Relaxed structures from a DFT study of an adlayer of ZrCp on Si-terminated ZrSi2(021) (axes c < a < b)

They can include metastable forms and reference structures, such as a clean host or a free molecule. Learned potentials proposed many of the starting structures, and made any amorphous part.

A slab (C5H5Si36Zr19), relaxed in rev-vdW-DF2 with the first 30 atoms held:
65
Lattice="9.9472 0 0 -3.7619 9.2084 0 0 0 30" pbc="T T F"
Si 2.498 0.55 6
Si 4.559 3.619 6
Si 6.621 6.689 6
Si 7.399 1.712 6.352
Si -0.487 4.781 6.352
Si 1.575 7.851 6.352
Zr 9.669 0.187 7.045
Zr 1.783 3.256 7.045
Zr 3.845 6.326 7.045
Zr 4.782 1.242 7.301
Zr 6.844 4.311 7.301
Zr -1.041 7.381 7.301
Si -0.833 2.787 7.994
Si 1.229 5.856 7.994
Si 3.291 8.926 7.994
Si 2.007 0.879 8.345
Si 4.068 3.949 8.345
Si 6.13 7.018 8.345
Si 5.917 2.707 9.291
Si -1.969 5.777 9.291
Si 0.093 8.846 9.291
Si 8.756 0.8 9.642
Si 0.871 3.869 9.642
Si 2.932 6.939 9.642
Zr 3.141 2.345 10.335
Zr 5.202 5.414 10.335
Zr -2.683 8.484 10.335
Zr 6.14 0.33 10.591
Zr 8.202 3.4 10.591
Zr 0.316 6.469 10.591
Si 0.519 1.878 11.264
Si 2.572 4.954 11.281
Si 4.643 8.018 11.264
Si 5.411 3.047 11.673
Si -2.502 6.129 11.676
Si -0.434 9.207 11.675
Si 7.256 1.808 12.588
Si -0.669 4.941 12.593
Si 1.358 7.96 12.593
Si -3.591 9.094 12.948
Si 2.297 2.962 12.99
Si 4.312 5.962 12.989
Zr 4.596 1.395 13.673
Zr 6.631 4.427 13.673
Zr -1.307 7.56 13.678
Zr -0.361 2.591 13.772
Zr 3.65 8.562 13.772
Zr 1.67 5.56 13.852
Si 1.934 1.048 14.544
Si 5.946 7.022 14.543
Si 3.891 4.068 14.567
Si -0.864 5.056 14.942
Si 1.178 8.097 14.942
Si 7.163 1.871 14.963
Zr 9.704 0.163 15.765
C 0.95 0.288 17.941
H 2.031 0.401 17.936
H 6.861 7.269 17.928
C 6.421 8.264 17.939
C 8.648 0.765 17.978
C -0.002 1.347 17.961
H 7.706 1.309 18.001
H 0.223 2.411 17.961
H 4.22 7.835 17.954
C 5.029 8.561 17.961

A slab (C5H5Si36Zr19), relaxed in rev-vdW-DF2 with the first 30 atoms held:
65
Lattice="9.9472 0 0 -3.7619 9.2084 0 0 0 30" pbc="T T F"
Si 2.498 0.55 6
Si 4.559 3.619 6
Si 6.621 6.689 6
Si 7.399 1.712 6.352
Si -0.487 4.781 6.352
Si 1.575 7.851 6.352
Zr 9.669 0.187 7.045
Zr 1.783 3.256 7.045
Zr 3.845 6.326 7.045
Zr 4.782 1.242 7.301
Zr 6.844 4.311 7.301
Zr -1.041 7.381 7.301
Si -0.833 2.787 7.994
Si 1.229 5.856 7.994
Si 3.291 8.926 7.994
Si 2.007 0.879 8.345
Si 4.068 3.949 8.345
Si 6.13 7.018 8.345
Si 5.917 2.707 9.291
Si -1.969 5.777 9.291
Si 0.093 8.846 9.291
Si 8.756 0.8 9.642
Si 0.871 3.869 9.642
Si 2.932 6.939 9.642
Zr 3.141 2.345 10.335
Zr 5.202 5.414 10.335
Zr -2.683 8.484 10.335
Zr 6.14 0.33 10.591
Zr 8.202 3.4 10.591
Zr 0.316 6.469 10.591
Si 0.519 1.878 11.264
Si 2.572 4.954 11.281
Si 4.643 8.018 11.264
Si 5.411 3.047 11.673
Si -2.502 6.128 11.675
Si -0.434 9.207 11.676
Si 7.256 1.808 12.588
Si -0.669 4.941 12.593
Si 1.358 7.96 12.593
Si -3.591 9.094 12.948
Si 2.298 2.963 12.989
Si 4.312 5.962 12.99
Zr 4.596 1.395 13.673
Zr 6.632 4.426 13.673
Zr -1.307 7.559 13.678
Zr -0.36 2.591 13.772
Zr 3.65 8.562 13.773
Zr 1.671 5.56 13.852
Si 1.935 1.048 14.542
Si 5.946 7.022 14.544
Si 3.892 4.068 14.567
Si -0.864 5.056 14.942
Si 1.178 8.096 14.942
Si 7.163 1.87 14.963
Zr 9.705 0.165 15.766
H 0.823 2.23 17.948
H 6.295 7.125 17.949
C 6.132 8.2 17.948
H -1.729 9.025 17.929
C -2.802 9.201 17.942
C 8.867 1.05 17.972
C 0.322 1.265 17.96
H 8.105 1.826 17.99
H 3.895 8.369 17.964
C 4.868 8.854 17.96

A slab (C10H10Si36Zr20), relaxed in rev-vdW-DF2 with the first 30 atoms held:
76
Lattice="9.9472 0 0 -3.7619 9.2084 0 0 0 30" pbc="T T F"
Si 2.498 0.55 6
Si 4.559 3.619 6
Si 6.621 6.689 6
Si 7.399 1.712 6.352
Si -0.487 4.781 6.352
Si 1.575 7.851 6.352
Zr 9.669 0.187 7.045
Zr 1.783 3.256 7.045
Zr 3.845 6.326 7.045
Zr 4.782 1.242 7.301
Zr 6.844 4.311 7.301
Zr -1.041 7.381 7.301
Si -0.833 2.787 7.994
Si 1.229 5.856 7.994
Si 3.291 8.926 7.994
Si 2.007 0.879 8.345
Si 4.068 3.949 8.345
Si 6.13 7.018 8.345
Si 5.917 2.707 9.291
Si -1.969 5.777 9.291
Si 0.093 8.846 9.291
Si 8.756 0.8 9.642
Si 0.871 3.869 9.642
Si 2.932 6.939 9.642
Zr 3.141 2.345 10.335
Zr 5.202 5.414 10.335
Zr -2.683 8.484 10.335
Zr 6.14 0.33 10.591
Zr 8.202 3.4 10.591
Zr 0.316 6.469 10.591
Si 0.525 1.875 11.271
Si 2.572 4.939 11.263
Si 4.648 8.029 11.263
Si 3.311 0.004 11.678
Si 5.409 3.05 11.674
Si -2.48 6.118 11.678
Si 7.222 1.806 12.599
Si -0.641 4.908 12.593
Si 1.346 8.008 12.588
Si 2.237 2.973 12.961
Si 4.31 6.012 12.952
Si -3.604 9.084 12.956
Zr 4.538 1.438 13.696
Zr -0.43 2.514 13.738
Zr 6.644 4.443 13.689
Zr -1.31 7.538 13.699
Zr 1.672 5.656 13.757
Zr 3.65 8.592 13.759
Si 3.978 4.105 14.492
Si 5.952 7.03 14.49
Si 1.994 0.911 14.704
Si 1.163 8.132 14.941
Si 7.112 1.903 14.992
Si -0.775 4.974 14.981
Zr 9.643 0.102 15.84
Zr 1.808 3.369 15.851
H 2.716 6.171 17.122
H 4.928 6.612 17.33
C 2.442 5.189 17.501
H 4.393 4.077 17.555
C 5.224 7.617 17.615
H 3.291 8.748 17.599
C 3.317 4.086 17.715
H 0.24 5.402 17.813
C 4.367 8.737 17.761
C 1.134 4.783 17.861
H -2.509 7.403 17.873
C 6.55 8.031 17.913
C 8.926 0.642 18.16
C 2.543 2.998 18.203
C 0.328 0.197 18.26
C 1.187 3.432 18.289
H 8.55 1.641 18.367
H 2.937 2.022 18.477
H 1.186 0.786 18.559
H 0.345 2.858 18.656

A slab (C15H15Si36Zr21), relaxed in rev-vdW-DF2 with the first 30 atoms held:
87
Lattice="9.9472 0 0 -3.7619 9.2084 0 0 0 30" pbc="T T F"
Si 2.498 0.55 6
Si 4.559 3.619 6
Si 6.621 6.689 6
Si 7.399 1.712 6.352
Si -0.487 4.781 6.352
Si 1.575 7.851 6.352
Zr 9.669 0.187 7.045
Zr 1.783 3.256 7.045
Zr 3.845 6.326 7.045
Zr 4.782 1.242 7.301
Zr 6.844 4.311 7.301
Zr -1.041 7.381 7.301
Si -0.833 2.787 7.994
Si 1.229 5.856 7.994
Si 3.291 8.926 7.994
Si 2.007 0.879 8.345
Si 4.068 3.949 8.345
Si 6.13 7.018 8.345
Si 5.917 2.707 9.291
Si -1.969 5.777 9.291
Si 0.093 8.846 9.291
Si 8.756 0.8 9.642
Si 0.871 3.869 9.642
Si 2.932 6.939 9.642
Zr 3.141 2.345 10.335
Zr 5.202 5.414 10.335
Zr -2.683 8.484 10.335
Zr 6.14 0.33 10.591
Zr 8.202 3.4 10.591
Zr 0.316 6.469 10.591
Si 0.518 1.877 11.245
Si 2.58 4.954 11.258
Si 4.638 8.016 11.26
Si 5.418 3.036 11.674
Si -2.502 6.135 11.668
Si -0.41 9.19 11.684
Si 7.257 1.819 12.611
Si -0.702 4.933 12.582
Si 1.398 7.949 12.631
Si 2.278 2.946 12.983
Si 4.295 6.005 12.983
Si -3.58 9.095 12.956
Zr 4.587 1.384 13.675
Zr -0.358 2.58 13.734
Zr 6.587 4.474 13.67
Zr -1.304 7.559 13.687
Zr 3.7 8.632 13.738
Zr 1.597 5.519 13.764
Si 1.9 1.023 14.483
Si 3.918 4.019 14.503
Si 6.048 7.022 14.617
Si -0.906 5.043 14.931
Si 7.255 1.948 15.055
Si 1.262 7.977 15.093
Zr 9.617 0.235 15.817
Zr 3.665 6.356 15.919
H 3.551 1.412 16.754
Zr 6.431 0.225 16.866
H 5.506 3.239 16.98
H 0.998 5.122 17.129
H 3.175 3.547 17.296
C 4.337 1.411 17.508
H 1.634 2.218 17.452
C 1.973 5.409 17.514
H -1.555 8.767 17.537
C 5.383 2.368 17.615
C 3.118 4.582 17.6
C 0.944 1.416 17.685
C 1.25 0.021 17.756
C -0.419 1.588 17.962
H -0.944 2.539 17.966
C 2.319 6.675 18.078
C 6.254 8.534 18.075
C 8.944 0.289 18.176
C 4.177 5.329 18.194
H 6.176 7.458 18.197
H 1.603 7.458 18.306
H 5.181 4.969 18.405
C 4.522 0.44 18.526
C 3.674 6.611 18.511
H 8.015 0.122 18.73
C 6.217 1.983 18.692
H 0.103 8.812 18.744
H 7.098 2.516 19.041
H 4.202 7.366 19.08
C 5.693 0.783 19.249
H 6.091 0.244 20.108

A slab (C15H15Si36Zr21), relaxed in rev-vdW-DF2 with the first 30 atoms held:
87
Lattice="9.9472 0 0 -3.7619 9.2084 0 0 0 30" pbc="T T F"
Si 2.498 0.55 6
Si 4.559 3.619 6
Si 6.621 6.689 6
Si 7.399 1.712 6.352
Si -0.487 4.781 6.352
Si 1.575 7.851 6.352
Zr 9.669 0.187 7.045
Zr 1.783 3.256 7.045
Zr 3.845 6.326 7.045
Zr 4.782 1.242 7.301
Zr 6.844 4.311 7.301
Zr -1.041 7.381 7.301
Si -0.833 2.787 7.994
Si 1.229 5.856 7.994
Si 3.291 8.926 7.994
Si 2.007 0.879 8.345
Si 4.068 3.949 8.345
Si 6.13 7.018 8.345
Si 5.917 2.707 9.291
Si -1.969 5.777 9.291
Si 0.093 8.846 9.291
Si 8.756 0.8 9.642
Si 0.871 3.869 9.642
Si 2.932 6.939 9.642
Zr 3.141 2.345 10.335
Zr 5.202 5.414 10.335
Zr -2.683 8.484 10.335
Zr 6.14 0.33 10.591
Zr 8.202 3.4 10.591
Zr 0.316 6.469 10.591
Si 0.518 1.877 11.246
Si 2.579 4.953 11.258
Si 4.638 8.017 11.26
Si 5.418 3.036 11.674
Si -2.503 6.135 11.668
Si -0.411 9.189 11.684
Si 7.257 1.818 12.612
Si -0.703 4.931 12.581
Si 1.397 7.948 12.63
Si 2.276 2.942 12.984
Si 4.293 6.004 12.983
Si -3.581 9.094 12.959
Zr 4.585 1.383 13.674
Zr -0.36 2.578 13.736
Zr 6.585 4.473 13.668
Zr -1.307 7.557 13.688
Zr 3.698 8.63 13.739
Zr 1.595 5.517 13.764
Si 1.897 1.023 14.49
Si 3.918 4.018 14.499
Si 6.04 7.018 14.615
Si -0.91 5.042 14.928
Si 7.256 1.946 15.057
Si 1.258 7.977 15.09
Zr 9.614 0.224 15.821
Zr 3.651 6.348 15.923
H 3.537 1.39 16.75
Zr 6.426 0.223 16.864
H 5.482 3.23 16.963
H 0.964 5.109 17.095
H 3.135 3.527 17.266
C 4.324 1.399 17.503
H 1.648 2.141 17.522
C 1.937 5.391 17.491
C 5.365 2.361 17.603
C 3.079 4.56 17.581
H -1.581 8.68 17.556
C 0.943 1.344 17.727
C -2.535 9.152 17.773
C -0.421 1.532 17.993
H -0.932 2.491 18.012
C 2.279 6.649 18.072
C 6.218 8.469 18.066
C 8.921 0.238 18.174
C 4.132 5.298 18.195
H 6.121 7.393 18.167
H 1.567 7.436 18.295
H 5.133 4.934 18.415
C 4.515 0.434 18.526
C 3.628 6.578 18.518
H 7.985 0.074 18.719
C 6.203 1.986 18.68
H 0.097 8.807 18.751
H 7.083 2.525 19.024
H 4.152 7.326 19.101
C 5.685 0.786 19.245
H 6.086 0.256 20.108

A slab (C15H15Si36Zr21), relaxed in rev-vdW-DF2 with the first 30 atoms held:
87
Lattice="9.9472 0 0 -3.7619 9.2084 0 0 0 30" pbc="T T F"
Si 2.498 0.55 6
Si 4.559 3.619 6
Si 6.621 6.689 6
Si 7.399 1.712 6.352
Si -0.487 4.781 6.352
Si 1.575 7.851 6.352
Zr 9.669 0.187 7.045
Zr 1.783 3.256 7.045
Zr 3.845 6.326 7.045
Zr 4.782 1.242 7.301
Zr 6.844 4.311 7.301
Zr -1.041 7.381 7.301
Si -0.833 2.787 7.994
Si 1.229 5.856 7.994
Si 3.291 8.926 7.994
Si 2.007 0.879 8.345
Si 4.068 3.949 8.345
Si 6.13 7.018 8.345
Si 5.917 2.707 9.291
Si -1.969 5.777 9.291
Si 0.093 8.846 9.291
Si 8.756 0.8 9.642
Si 0.871 3.869 9.642
Si 2.932 6.939 9.642
Zr 3.141 2.345 10.335
Zr 5.202 5.414 10.335
Zr -2.683 8.484 10.335
Zr 6.14 0.33 10.591
Zr 8.202 3.4 10.591
Zr 0.316 6.469 10.591
Si 0.518 1.876 11.246
Si 2.58 4.953 11.258
Si 4.638 8.017 11.26
Si 5.419 3.034 11.674
Si -2.503 6.135 11.668
Si -0.41 9.189 11.684
Si 7.258 1.817 12.612
Si -0.703 4.931 12.581
Si 1.399 7.948 12.631
Si 2.277 2.942 12.983
Si 4.294 6.003 12.982
Si -3.579 9.094 12.957
Zr 4.587 1.382 13.675
Zr -0.358 2.577 13.736
Zr 6.586 4.471 13.669
Zr -1.304 7.557 13.689
Zr 3.702 8.63 13.739
Zr 1.595 5.516 13.763
Si 1.902 1.024 14.489
Si 3.92 4.015 14.499
Si 6.043 7.015 14.615
Si -0.909 5.041 14.929
Si 7.256 1.947 15.059
Si 1.265 7.976 15.092
Zr 9.625 0.221 15.819
Zr 3.651 6.343 15.921
H 3.585 1.423 16.756
Zr 6.448 0.216 16.865
H 5.554 3.236 17.033
H 1.001 5.007 17.079
H 3.229 3.516 17.282
C 4.364 1.407 17.517
H 1.686 2.121 17.505
C 1.958 5.332 17.482
H -1.567 8.656 17.537
C 3.133 4.548 17.584
C 0.974 1.332 17.715
C 5.417 2.353 17.651
C -2.516 9.136 17.762
C -0.387 1.531 17.988
H -0.89 2.494 18.009
C 2.242 6.603 18.06
C 6.233 8.464 18.063
C 8.946 0.242 18.176
C 4.152 5.332 18.196
H 6.125 7.39 18.17
H 1.5 7.369 18.256
H 5.164 5.009 18.427
C 4.533 0.415 18.518
C 3.593 6.595 18.507
H 8.013 0.089 18.727
C 6.239 1.94 18.725
H 0.102 8.792 18.717
H 7.124 2.457 19.089
H 4.081 7.367 19.091
C 5.701 0.733 19.255
H 6.088 0.175 20.107

A slab (C15H15Si36Zr21), relaxed in rev-vdW-DF2 with the first 30 atoms held:
87
Lattice="9.9472 0 0 -3.7619 9.2084 0 0 0 30" pbc="T T F"
Si 2.498 0.55 6
Si 4.559 3.619 6
Si 6.621 6.689 6
Si 7.399 1.712 6.352
Si -0.487 4.781 6.352
Si 1.575 7.851 6.352
Zr 9.669 0.187 7.045
Zr 1.783 3.256 7.045
Zr 3.845 6.326 7.045
Zr 4.782 1.242 7.301
Zr 6.844 4.311 7.301
Zr -1.041 7.381 7.301
Si -0.833 2.787 7.994
Si 1.229 5.856 7.994
Si 3.291 8.926 7.994
Si 2.007 0.879 8.345
Si 4.068 3.949 8.345
Si 6.13 7.018 8.345
Si 5.917 2.707 9.291
Si -1.969 5.777 9.291
Si 0.093 8.846 9.291
Si 8.756 0.8 9.642
Si 0.871 3.869 9.642
Si 2.932 6.939 9.642
Zr 3.141 2.345 10.335
Zr 5.202 5.414 10.335
Zr -2.683 8.484 10.335
Zr 6.14 0.33 10.591
Zr 8.202 3.4 10.591
Zr 0.316 6.469 10.591
Si 4.646 8.028 11.241
Si 0.528 1.885 11.264
Si 2.573 4.94 11.264
Si 5.418 3.045 11.673
Si -2.475 6.11 11.674
Si -0.435 9.207 11.671
Si 7.219 1.805 12.624
Si -0.627 4.904 12.584
Si 1.372 7.998 12.592
Si 2.26 2.959 12.998
Si 4.315 5.982 12.964
Si -3.581 9.088 12.963
Zr 4.533 1.436 13.675
Zr -0.421 2.51 13.736
Zr 6.648 4.45 13.669
Zr -1.315 7.537 13.677
Zr 3.686 8.577 13.729
Zr 1.681 5.645 13.768
Si 5.951 7.043 14.435
Si 3.961 4.095 14.555
Si 1.941 0.956 14.662
Si -0.795 4.974 14.96
Si 1.085 8.135 14.965
Si 7.236 1.916 15.108
Zr 9.628 0.046 15.896
Zr 1.664 3.442 15.895
Zr 6.435 0.055 16.744
H 4.711 2.619 17.063
H 2.031 6.371 17.075
H 3.316 0.33 17.156
H 5.765 6.3 17.164
C 1.852 5.39 17.51
C 5.888 7.323 17.508
H -1.845 7.584 17.505
H -0.385 5.318 17.636
C 4.203 0.549 17.746
C 4.935 1.768 17.7
C -2.832 7.988 17.724
H 3.913 4.576 17.82
C 0.576 4.829 17.783
C 2.837 4.433 17.874
C 4.822 8.207 17.895
C 0.647 0.075 18.24
H 3.832 7.82 18.195
C 0.767 3.522 18.295
C 9.196 0.21 18.389
C 2.166 3.277 18.363
H 1.387 0.824 18.497
C 6.017 1.67 18.617
H -0.024 2.842 18.592
C 1.082 8.896 18.675
H 8.679 1.056 18.829
H 2.655 2.392 18.758
H 6.746 2.452 18.819
H 0.77 7.887 18.939
C 5.958 0.386 19.22
H 6.643 0 19.973

A slab (C20H20Si36Zr22), relaxed in rev-vdW-DF2 with the first 30 atoms held:
98
Lattice="9.9472 0 0 -3.7619 9.2084 0 0 0 30" pbc="T T F"
Si 2.498 0.55 6
Si 4.559 3.619 6
Si 6.621 6.689 6
Si 7.399 1.712 6.352
Si -0.487 4.781 6.352
Si 1.575 7.851 6.352
Zr 9.669 0.187 7.045
Zr 1.783 3.256 7.045
Zr 3.845 6.326 7.045
Zr 4.782 1.242 7.301
Zr 6.844 4.311 7.301
Zr -1.041 7.381 7.301
Si -0.833 2.787 7.994
Si 1.229 5.856 7.994
Si 3.291 8.926 7.994
Si 2.007 0.879 8.345
Si 4.068 3.949 8.345
Si 6.13 7.018 8.345
Si 5.917 2.707 9.291
Si -1.969 5.777 9.291
Si 0.093 8.846 9.291
Si 8.756 0.8 9.642
Si 0.871 3.869 9.642
Si 2.932 6.939 9.642
Zr 3.141 2.345 10.335
Zr 5.202 5.414 10.335
Zr -2.683 8.484 10.335
Zr 6.14 0.33 10.591
Zr 8.202 3.4 10.591
Zr 0.316 6.469 10.591
Si 0.519 1.869 11.24
Si 2.581 4.963 11.26
Si 4.63 8.005 11.266
Si 5.425 3.034 11.672
Si -2.488 6.124 11.668
Si -0.416 9.193 11.68
Si 7.268 1.802 12.597
Si -0.655 4.923 12.568
Si 1.381 7.956 12.626
Si -3.602 9.066 12.943
Si 2.304 2.973 12.997
Si 4.31 5.986 13.035
Zr 4.59 1.41 13.671
Zr -0.355 2.552 13.726
Zr 6.591 4.461 13.665
Zr -1.317 7.555 13.686
Zr 1.613 5.537 13.786
Zr 3.677 8.62 13.755
Si 1.898 0.989 14.394
Si 3.908 4.048 14.571
Si 5.999 7.03 14.636
Si -0.929 5.039 14.917
Si 7.231 1.912 15.007
Si 1.183 8.098 15.101
Zr 9.656 0.311 15.818
Zr 3.577 6.455 16.001
H 1.655 2.742 16.686
H 3.726 1.746 16.826
Zr 6.407 0.215 16.933
H 5.823 3.38 16.907
Zr 0.358 6.277 16.874
H -2.653 7.012 17.114
C 1.043 1.995 17.192
H -0.927 2.996 17.281
H 7.745 4.408 17.288
H 2.419 0.243 17.385
C -0.314 2.144 17.529
C 1.449 0.685 17.584
C 4.532 1.681 17.552
C 5.664 2.542 17.58
H 3.975 3.907 17.796
C -1.95 6.551 17.804
C 3.773 4.958 17.924
C -1.682 5.161 17.873
C 2.445 5.498 18.025
C 0.347 0.041 18.194
C 9.187 0.938 18.155
H 5.785 5.864 18.21
C 4.708 5.98 18.167
H 1.623 4.836 18.32
C 2.585 6.901 18.388
C 3.988 7.195 18.411
C 4.657 0.77 18.637
C 6.469 2.173 18.676
H 6.529 8.275 18.665
H 8.292 0.826 18.753
C -1.136 7.196 18.77
H 3.949 0.012 18.929
C -0.688 4.955 18.867
H 1.849 7.505 18.91
H 4.412 8.084 18.861
H 7.38 2.675 18.987
H -1.2 8.237 19.054
H -0.263 4 19.167
C 5.872 1.051 19.311
C -0.352 6.215 19.417
H 6.245 0.54 20.198
H 0.367 6.385 20.215

A slab (C20H20Si36Zr22), relaxed in rev-vdW-DF2 with the first 30 atoms held:
98
Lattice="9.9472 0 0 -3.7619 9.2084 0 0 0 30" pbc="T T F"
Si 2.498 0.55 6
Si 4.559 3.619 6
Si 6.621 6.689 6
Si 7.399 1.712 6.352
Si -0.487 4.781 6.352
Si 1.575 7.851 6.352
Zr 9.669 0.187 7.045
Zr 1.783 3.256 7.045
Zr 3.845 6.326 7.045
Zr 4.782 1.242 7.301
Zr 6.844 4.311 7.301
Zr -1.041 7.381 7.301
Si -0.833 2.787 7.994
Si 1.229 5.856 7.994
Si 3.291 8.926 7.994
Si 2.007 0.879 8.345
Si 4.068 3.949 8.345
Si 6.13 7.018 8.345
Si 5.917 2.707 9.291
Si -1.969 5.777 9.291
Si 0.093 8.846 9.291
Si 8.756 0.8 9.642
Si 0.871 3.869 9.642
Si 2.932 6.939 9.642
Zr 3.141 2.345 10.335
Zr 5.202 5.414 10.335
Zr -2.683 8.484 10.335
Zr 6.14 0.33 10.591
Zr 8.202 3.4 10.591
Zr 0.316 6.469 10.591
Si 0.515 1.882 11.249
Si 2.578 4.957 11.238
Si 4.631 8.016 11.236
Si 5.415 3.044 11.686
Si -2.466 6.116 11.684
Si -0.442 9.204 11.68
Si 7.247 1.799 12.589
Si -0.627 4.903 12.605
Si 1.333 8.01 12.629
Si 2.26 2.961 12.955
Si 4.337 6.003 12.991
Si -3.598 9.059 12.961
Zr 4.524 1.43 13.711
Zr -0.396 2.506 13.743
Zr 6.655 4.442 13.692
Zr 1.704 5.626 13.747
Zr -1.318 7.548 13.719
Zr 3.675 8.575 13.739
Si 3.929 4.055 14.445
Si 1.862 0.937 14.495
Si 5.963 7.115 14.481
Si 7.103 1.795 14.984
Si -0.641 5.055 15.036
Si 1.183 8.133 15.045
Zr 1.802 3.255 15.919
Zr 9.545 0.22 15.951
H 5.785 4.998 15.975
Zr 3.12 0.015 16.655
Zr 8.335 3.337 16.756
C 6.321 4.631 16.858
H 1.497 6.11 17.003
H 3.688 7.293 17.048
H 5.295 2.692 17.237
H 6.596 0.604 17.277
H -2.252 6.325 17.285
H 3.96 5.109 17.388
C 1.733 5.157 17.46
C 4.242 8.113 17.496
C 7.57 0.239 17.582
C 5.998 3.446 17.581
C 3.025 4.624 17.644
C 7.273 5.379 17.606
C 0.794 4.19 17.963
H 1.969 7.861 18.017
C 5.547 8.033 18.047
C 8.645 1.021 18.123
H -0.282 6.401 18.074
H 6.105 7.114 18.168
C 2.903 3.345 18.258
H -0.235 4.417 18.265
C 0.996 8.208 18.328
C 9.709 0.119 18.442
C -0.18 7.425 18.4
C 1.532 3.089 18.474
H 8.553 1.987 18.641
H 3.722 2.715 18.574
C 4.452 0.287 18.835
C 6.734 3.474 18.785
C 7.527 4.659 18.803
H 0.647 0.384 18.995
H 5.158 1.103 18.963
H 1.1 2.241 18.985
C -1.202 8.208 18.977
C 3.093 0.285 19.246
H -2.189 7.848 19.237
H 6.713 2.722 19.572
H -1.766 4.968 19.618
H 2.59 1.1 19.755

A slab (C20H20Si36Zr22), relaxed in rev-vdW-DF2 with the first 30 atoms held:
98
Lattice="9.9472 0 0 -3.7619 9.2084 0 0 0 30" pbc="T T F"
Si 2.498 0.55 6
Si 4.559 3.619 6
Si 6.621 6.689 6
Si 7.399 1.712 6.352
Si -0.487 4.781 6.352
Si 1.575 7.851 6.352
Zr 9.669 0.187 7.045
Zr 1.783 3.256 7.045
Zr 3.845 6.326 7.045
Zr 4.782 1.242 7.301
Zr 6.844 4.311 7.301
Zr -1.041 7.381 7.301
Si -0.833 2.787 7.994
Si 1.229 5.856 7.994
Si 3.291 8.926 7.994
Si 2.007 0.879 8.345
Si 4.068 3.949 8.345
Si 6.13 7.018 8.345
Si 5.917 2.707 9.291
Si -1.969 5.777 9.291
Si 0.093 8.846 9.291
Si 8.756 0.8 9.642
Si 0.871 3.869 9.642
Si 2.932 6.939 9.642
Zr 3.141 2.345 10.335
Zr 5.202 5.414 10.335
Zr -2.683 8.484 10.335
Zr 6.14 0.33 10.591
Zr 8.202 3.4 10.591
Zr 0.316 6.469 10.591
Si 0.519 1.869 11.24
Si 2.581 4.962 11.259
Si 4.631 8.006 11.266
Si 5.425 3.033 11.672
Si -2.489 6.124 11.668
Si -0.417 9.193 11.68
Si 7.267 1.802 12.598
Si -0.656 4.923 12.568
Si 1.38 7.956 12.627
Si -3.601 9.066 12.944
Si 2.301 2.97 12.997
Si 4.309 5.985 13.034
Zr 4.589 1.409 13.671
Zr -0.357 2.552 13.726
Zr 6.59 4.46 13.665
Zr -1.317 7.555 13.688
Zr 1.611 5.536 13.785
Zr 3.675 8.618 13.756
Si 1.897 0.99 14.401
Si 3.906 4.046 14.568
Si 5.997 7.026 14.635
Si -0.933 5.037 14.916
Si 7.227 1.912 15.008
Si 1.184 8.094 15.101
Zr 9.651 0.305 15.815
Zr 3.573 6.448 16.001
H 1.621 2.743 16.716
H 3.715 1.719 16.812
Zr 6.408 0.213 16.934
H 5.799 3.37 16.91
Zr 0.341 6.281 16.872
H -2.677 7.005 17.121
C 1.009 1.992 17.213
H -0.968 2.979 17.288
H 7.731 4.403 17.282
H 2.395 0.249 17.416
C 4.517 1.659 17.543
C -0.352 2.129 17.536
C 1.42 0.682 17.604
C 5.642 2.531 17.581
H 3.927 3.874 17.769
C -1.97 6.544 17.807
C 3.743 4.927 17.909
C -1.697 5.155 17.869
C 2.424 5.486 18.013
C 9.148 0.914 18.147
C 0.317 0.027 18.196
H 5.768 5.801 18.212
C 4.692 5.932 18.168
H 1.591 4.833 18.299
C 2.584 6.883 18.391
C 3.99 7.153 18.425
C 4.642 0.747 18.627
H 8.252 0.796 18.744
C 6.442 2.166 18.682
H 6.502 8.259 18.662
C -1.158 7.189 18.776
C -0.702 4.949 18.862
H 1.852 7.496 18.907
H 4.425 8.036 18.874
H 0.179 9.188 18.91
H 7.348 2.672 18.999
H -1.228 8.227 19.067
H -0.275 3.994 19.158
C 5.85 1.037 19.31
C -0.369 6.207 19.417
H 6.221 0.527 20.199
H 0.35 6.377 20.215
